Relaxed point defects in InScO6Sr4Se2Cu2 (P21/m)

Each is one defect in a periodic cell, named by the atoms that it adds and removes. Nearby atoms may have rearranged, and its site needn't be the most stable one. Unless it was free, the lattice is the bulk crystal's, which may come from another functional.

In in place of one Sc atom (Cu16In9O48Sc7Se16Sr32, charge -2), loosely relaxed in r2SCAN:
128
Lattice="-11.6433 0 -0.0062 -5.8217 11.5784 -0.0031 0.0192 0 -15.7308" pbc="T T T"
Cu -4.417 0.018 -15.729
Se -11.624 1.473 -14.297
Se -8.678 4.319 -14.254
Se -2.883 4.331 -14.293
Se -11.621 7.241 -14.309
Se -5.803 7.245 -14.309
Se -14.516 10.149 -14.321
Se -8.714 10.134 -14.32
Se -5.818 1.502 -14.243
Sr -8.728 1.433 -12.787
Sr -2.902 1.466 -12.783
Sr -11.632 4.33 -12.803
Sr -5.773 4.363 -12.784
Sr -14.531 7.232 -12.827
Sr -8.697 7.238 -12.815
Sr -5.798 10.141 -12.826
Sr -11.624 10.153 -12.813
O -10.182 5.808 -11.429
O -4.308 5.78 -11.352
O -10.127 11.556 -11.38
O -10.193 2.876 -11.285
O -13.116 5.753 -11.259
O -15.951 8.715 -11.317
O -15.965 11.539 -11.35
O -13.106 11.556 -11.267
O -7.293 11.557 -11.299
O -4.346 2.94 -11.225
O -7.229 5.787 -11.239
O -13.11 8.708 -11.215
O -10.147 8.723 -11.244
O -7.269 8.723 -11.206
O -1.499 2.899 -11.002
In -11.642 7.247 -10.99
In -11.645 1.421 -10.906
In -8.734 4.349 -10.866
In -5.778 7.266 -10.948
Sc -14.539 10.133 -10.92
Sc -8.71 10.134 -10.922
In -5.777 1.417 -10.839
Sc -2.911 4.361 -10.843
O -7.269 2.863 -10.641
Sr -8.837 1.309 -9.206
Sr -2.945 1.306 -9.186
Sr -11.589 4.505 -9.201
Sr -5.727 4.497 -9.221
Sr -14.611 7.209 -9.193
Sr -8.871 7.201 -9.19
Sr -11.518 10.139 -9.2
Sr -5.73 10.16 -9.195
O -3.095 4.608 -8.884
O -11.508 7.124 -8.878
O -5.553 7.155 -8.853
O -14.692 10.23 -8.936
O -8.815 10.251 -8.938
O -5.432 1.033 -8.793
O -11.43 1.122 -8.834
O -9.091 4.715 -8.81
O -11.921 4.09 -6.893
O -6.052 4.087 -6.911
O -11.855 9.884 -6.863
O -6.015 9.928 -6.853
O -8.545 1.592 -6.827
O -2.7 1.601 -6.805
O -14.368 7.455 -6.81
O -8.543 7.499 -6.82
Sr -11.722 1.516 -6.523
Sr -5.882 1.514 -6.533
Sr -8.642 4.247 -6.531
Sr -2.82 4.246 -6.528
Sr -11.736 7.342 -6.514
Sr -5.89 7.372 -6.516
Sr -14.439 10.047 -6.533
Sr -8.605 10.072 -6.532
Sc -8.716 1.449 -4.854
Sc -8.724 7.255 -4.862
Sc -2.894 1.45 -4.836
In -11.658 4.332 -4.818
In -5.832 4.332 -4.833
Sc -14.547 7.246 -4.848
In -11.641 10.118 -4.783
In -5.818 10.129 -4.767
O -10.173 5.813 -4.672
O -10.16 0.026 -4.594
O -4.339 0.019 -4.61
O -4.353 5.81 -4.645
O -7.296 0.016 -4.515
O -1.475 0.019 -4.491
O -10.16 2.875 -4.536
O -4.337 2.875 -4.537
O -13.13 5.808 -4.526
O -7.306 5.808 -4.535
O -15.983 8.66 -4.495
O -10.16 8.658 -4.481
O -7.301 2.867 -4.381
O -1.482 2.863 -4.363
O -13.123 8.653 -4.368
O -7.298 8.657 -4.371
Sr -11.638 1.449 -2.934
Sr -5.82 1.446 -2.945
Sr -8.74 4.339 -2.95
Sr -2.921 4.337 -2.945
Sr -11.643 7.223 -2.939
Sr -5.827 7.221 -2.939
Sr -14.555 10.129 -2.932
Sr -8.738 10.125 -2.926
Se -8.743 1.434 -1.49
Se -2.93 1.421 -1.482
Se -5.808 4.346 -1.504
Se -11.657 4.352 -1.516
Se -14.565 7.221 -1.499
Se -8.749 7.223 -1.501
Se -11.645 10.136 -1.504
Se -5.815 10.132 -1.501
Cu -1.43 0.02 -0.003
Cu -7.229 0.06 -0.006
Cu -10.156 2.934 -0.009
Cu -7.286 2.898 -0.006
Cu -4.367 2.892 -0.014
Cu -1.468 2.886 -0.01
Cu -10.164 5.73 -0.005
Cu -13.097 5.793 -0.015
Cu -7.292 5.777 -0.006
Cu -4.373 5.781 -0.009
Cu -16 8.688 -0.019
Cu -13.1 8.678 -0.011
Cu -10.186 8.68 -0.019
Cu -7.288 8.677 -0.013
Cu -16.024 11.574 -0.011

In in place of one Sc atom (Cu16In9O48Sc7Se16Sr32, charge -1, atomic moments summing to 0.5 μB), loosely relaxed in r2SCAN:
128
Lattice="-11.6433 0 -0.0062 -5.8217 11.5784 -0.0031 0.0192 0 -15.7308" pbc="T T T"
Cu -4.411 0.013 -15.731
Cu -10.151 5.746 -15.734
Cu -15.989 11.576 -15.737
Se -11.632 1.463 -14.291
Se -8.688 4.317 -14.265
Se -2.884 4.33 -14.286
Se -11.627 7.241 -14.303
Se -5.806 7.241 -14.299
Se -14.517 10.143 -14.307
Se -8.714 10.133 -14.307
Se -5.818 1.487 -14.244
Sr -8.72 1.438 -12.787
Sr -2.896 1.456 -12.789
Sr -11.64 4.332 -12.808
Sr -5.776 4.351 -12.795
Sr -14.53 7.24 -12.821
Sr -8.707 7.244 -12.82
Sr -11.625 10.146 -12.812
Sr -5.802 10.137 -12.818
O -10.182 5.806 -11.413
O -4.314 5.777 -11.357
O -10.126 11.548 -11.375
O -15.966 11.552 -11.354
O -10.183 2.887 -11.274
O -13.113 5.763 -11.257
O -7.24 5.775 -11.268
O -15.96 8.718 -11.292
O -7.289 11.548 -11.28
O -13.103 11.564 -11.261
O -4.345 2.931 -11.233
O -13.113 8.716 -11.212
O -10.154 8.715 -11.247
O -7.277 8.704 -11.201
O -1.485 2.903 -11.078
In -11.647 7.251 -10.977
In -5.784 7.256 -10.952
In -11.645 1.424 -10.917
In -5.773 1.414 -10.869
In -8.74 4.362 -10.857
Sc -2.905 4.356 -10.867
Sc -14.542 10.14 -10.916
Sc -8.713 10.126 -10.919
O -7.273 2.872 -10.788
Sr -8.833 1.334 -9.213
Sr -2.956 1.319 -9.19
Sr -11.577 4.49 -9.204
Sr -5.725 4.47 -9.23
Sr -14.618 7.204 -9.2
Sr -8.857 7.203 -9.187
Sr -11.53 10.151 -9.201
Sr -5.738 10.168 -9.204
O -3.085 4.572 -8.906
O -11.493 7.12 -8.876
O -5.579 7.116 -8.863
O -14.69 10.248 -8.937
O -8.829 10.246 -8.937
O -5.464 1.088 -8.815
O -11.431 1.162 -8.847
O -9.057 4.683 -8.806
O -11.91 4.115 -6.89
O -6.043 4.106 -6.911
O -11.848 9.903 -6.865
O -6.014 9.933 -6.862
O -8.541 1.59 -6.83
O -2.706 1.588 -6.805
O -14.376 7.432 -6.811
O -8.555 7.478 -6.812
Sr -11.719 1.519 -6.53
Sr -5.879 1.507 -6.533
Sr -8.634 4.26 -6.523
Sr -2.816 4.256 -6.538
Sr -11.731 7.335 -6.521
Sr -5.895 7.351 -6.525
Sr -14.442 10.058 -6.538
Sr -8.612 10.075 -6.534
Sc -8.715 1.45 -4.857
Sc -8.725 7.255 -4.851
Sc -2.893 1.451 -4.835
In -11.652 4.334 -4.816
In -5.827 4.333 -4.832
Sc -14.547 7.244 -4.846
In -11.64 10.121 -4.784
In -5.817 10.127 -4.777
O -10.158 0.023 -4.592
O -4.338 0.019 -4.598
O -10.17 5.811 -4.639
O -4.35 5.808 -4.625
O -7.292 0.02 -4.5
O -1.471 0.02 -4.481
O -10.158 2.875 -4.527
O -4.337 2.875 -4.523
O -13.125 5.809 -4.505
O -7.3 5.81 -4.525
O -15.982 8.661 -4.489
O -10.162 8.66 -4.464
O -7.298 2.869 -4.386
O -1.478 2.867 -4.368
O -13.123 8.656 -4.376
O -7.297 8.66 -4.371
Sr -8.737 4.341 -2.953
Sr -11.634 1.448 -2.94
Sr -5.817 1.449 -2.947
Sr -2.921 4.339 -2.944
Sr -11.643 7.225 -2.939
Sr -5.822 7.223 -2.942
Sr -14.555 10.133 -2.938
Sr -8.737 10.129 -2.929
Se -8.742 1.442 -1.479
Se -2.934 1.429 -1.467
Se -11.64 4.345 -1.487
Se -5.812 4.345 -1.479
Se -14.563 7.222 -1.486
Se -8.746 7.217 -1.477
Se -11.648 10.14 -1.48
Se -5.812 10.137 -1.478
Cu -1.449 0.005 -0.007
Cu -7.242 0.058 -0.007
Cu -10.173 2.906 -0.005
Cu -7.282 2.891 -0.006
Cu -4.365 2.892 -0.01
Cu -1.465 2.886 -0.009
Cu -13.099 5.788 -0.015
Cu -7.287 5.784 -0.007
Cu -4.359 5.79 -0.005
Cu -16 8.686 -0.017
Cu -13.108 8.684 -0.012
Cu -10.185 8.683 -0.012
Cu -7.284 8.68 -0.012
